Relaxed surfaces of Zr4TiN5 (I4/m)

Miller indices refer to the conventional cell with roughly a = 7.2 Å, c = 4.6 Å. A slab's termination, or an adsorbate's site, needn't be the most stable one. Unless it was free, the lattice is the bulk crystal's, which may come from another functional.

A (001) slab with O added as an adsorbate (20 N, 1 O, 4 Ti and 16 Zr atoms), relaxed in RPBE with the first 20 atoms held:
41
Lattice="7.2118 0 0 0 7.2118 0 0 0 21.8488" pbc="T T F"
N 5.079 0.71 6.217
N 0.71 2.133 6.217
N 3.606 3.606 6.203
N 6.502 5.079 6.217
N 2.133 6.502 6.217
Zr 2.835 1.435 6.352
Zr 5.777 2.835 6.352
Zr 1.435 4.377 6.352
Zr 4.377 5.777 6.352
Ti 0 0 6.517
N 2.905 1.496 8.46
N 5.716 2.905 8.46
N 1.496 4.307 8.46
N 4.307 5.716 8.46
N 0 0 8.566
Zr 5.061 0.727 8.583
Zr 0.727 2.15 8.583
Zr 6.485 5.061 8.583
Zr 2.15 6.485 8.583
Ti 3.606 3.606 8.656
Ti 0 0 10.714
Zr 2.895 1.479 10.766
Zr 5.732 2.896 10.766
N 3.606 3.606 10.802
Zr 1.479 4.316 10.766
Zr 4.316 5.733 10.766
N 5.094 0.707 10.91
N 0.707 2.118 10.909
N 6.505 5.094 10.909
N 2.118 6.505 10.909
Zr 5.046 0.765 13.017
Zr 0.765 2.166 13.016
Zr 6.447 5.046 13.017
Zr 2.166 6.446 13.016
N 0 0 13.144
N 2.893 1.444 13.099
N 5.767 2.893 13.099
N 1.444 4.318 13.099
N 4.319 5.768 13.099
Ti 3.605 3.606 13.532
O 3.606 3.606 15.184

A (001) slab with O added as an adsorbate (20 N, 1 O, 4 Ti and 16 Zr atoms), relaxed in RPBE with the first 20 atoms held:
41
Lattice="7.2118 0 0 0 7.2118 0 0 0 21.8488" pbc="T T F"
N 5.079 0.71 6.217
N 0.71 2.133 6.217
N 3.606 3.606 6.203
N 6.502 5.079 6.217
N 2.133 6.502 6.217
Zr 2.835 1.435 6.352
Zr 5.777 2.835 6.352
Zr 1.435 4.377 6.352
Zr 4.377 5.777 6.352
Ti 0 0 6.517
N 2.905 1.496 8.46
N 5.716 2.905 8.46
N 1.496 4.307 8.46
N 4.307 5.716 8.46
N 0 0 8.566
Zr 5.061 0.727 8.583
Zr 0.727 2.15 8.583
Zr 6.485 5.061 8.583
Zr 2.15 6.485 8.583
Ti 3.606 3.606 8.656
Zr 2.851 1.413 10.768
Zr 5.758 2.877 10.765
N 3.601 3.598 10.817
Zr 1.472 4.382 10.784
Zr 4.289 5.776 10.788
Ti 0.067 7.177 10.752
N 5.089 0.708 10.897
N 0.707 2.122 10.904
N 6.497 5.095 10.903
N 2.124 6.502 10.859
Ti 3.616 3.585 12.846
Zr 5.049 0.76 13.007
Zr 0.771 2.15 13.016
Zr 6.46 5.045 13.013
N 2.909 1.508 13.068
N 5.744 2.886 13.11
N 1.486 4.264 13.072
N 4.363 5.728 13.078
N 7.188 7.204 13.051
Zr 2.19 6.43 13.593
O 2.131 6.51 15.38

A (001) slab with O added as an adsorbate (20 N, 1 O, 4 Ti and 16 Zr atoms), relaxed in RPBE with the first 20 atoms held:
41
Lattice="7.2118 0 0 0 7.2118 0 0 0 21.8488" pbc="T T F"
N 5.079 0.71 6.217
N 0.71 2.133 6.217
N 3.606 3.606 6.203
N 6.502 5.079 6.217
N 2.133 6.502 6.217
Zr 2.835 1.435 6.352
Zr 5.777 2.835 6.352
Zr 1.435 4.377 6.352
Zr 4.377 5.777 6.352
Ti 0 0 6.517
N 2.905 1.496 8.46
N 5.716 2.905 8.46
N 1.496 4.307 8.46
N 4.307 5.716 8.46
N 0 0 8.566
Zr 5.061 0.727 8.583
Zr 0.727 2.15 8.583
Zr 6.485 5.061 8.583
Zr 2.15 6.485 8.583
Ti 3.606 3.606 8.656
Ti 0 0 10.761
Zr 2.874 1.409 10.766
Zr 5.744 2.834 10.776
N 3.606 3.606 10.792
Zr 1.468 4.378 10.776
Zr 4.338 5.803 10.766
N 0.706 2.124 10.893
N 6.506 5.088 10.893
N 5.098 0.71 10.955
N 2.114 6.502 10.955
Ti 3.606 3.606 12.812
N 2.825 1.655 12.927
N 4.387 5.557 12.927
Zr 0.727 2.159 13.002
Zr 6.485 5.053 13.002
N 5.706 2.873 13.128
N 1.506 4.339 13.128
N 0 0 13.177
Zr 4.919 0.716 13.284
Zr 2.293 6.496 13.284
O 3.606 0 14.696

A (001) slab (20 N, 4 Ti and 16 Zr atoms), relaxed in RPBE with the first 20 atoms held:
40
Lattice="7.2118 0 0 0 7.2118 0 0 0 21.8488" pbc="T T F"
N 5.079 0.71 6.217
N 0.71 2.133 6.217
N 3.606 3.606 6.203
N 6.502 5.079 6.217
N 2.133 6.502 6.217
Zr 2.835 1.435 6.352
Zr 5.777 2.835 6.352
Zr 1.435 4.377 6.352
Zr 4.377 5.777 6.352
Ti 0 0 6.517
N 2.905 1.496 8.46
N 5.716 2.905 8.46
N 1.496 4.307 8.46
N 4.307 5.716 8.46
N 0 0 8.566
Zr 5.061 0.727 8.583
Zr 0.727 2.15 8.583
Zr 6.485 5.061 8.583
Zr 2.15 6.485 8.583
Ti 3.606 3.606 8.656
Ti 0 0 10.695
Zr 2.879 1.456 10.769
Zr 5.756 2.88 10.769
N 3.606 3.606 10.785
Zr 1.455 4.332 10.769
Zr 4.332 5.756 10.769
N 5.102 0.701 10.889
N 0.701 2.11 10.889
N 6.511 5.102 10.889
N 2.109 6.511 10.889
Ti 3.605 3.606 12.835
Zr 5.041 0.769 12.999
Zr 0.769 2.171 12.999
Zr 6.443 5.041 12.999
Zr 2.171 6.443 12.999
N 0 0 13.147
N 2.895 1.474 13.131
N 5.738 2.896 13.131
N 1.474 4.316 13.131
N 4.317 5.738 13.131
